Relaxed structures from a DFT study of gaseous PbI2; name: lead diiodide

They can include metastable forms and fragments. An ion may have rearranged or come apart. Learned potentials proposed many of the starting structures.

The neutral form of PbI2 (2 I and 1 Pb atoms, singlet), relaxed in ωB97X-D3(BJ):
3
pbc="F F F"
Pb 0.406 1.036 0.411
I -1.962 -0.263 0.89
I 1.556 -0.773 -1.301

The cation of PbI2 (2 I and 1 Pb atoms, charge +1, doublet), relaxed in ωB97X-D3(BJ):
3
pbc="F F F"
Pb 0.528 1.349 0.504
I -1.59 -0.469 0.589
I 1.061 -0.88 -1.093

The anion of PbI2 (2 I and 1 Pb atoms, charge -1, doublet), relaxed in ωB97X-D3(BJ):
3
pbc="F F F"
Pb 0.433 1.067 0.445
I -2.07 -0.262 0.929
I 1.637 -0.806 -1.374
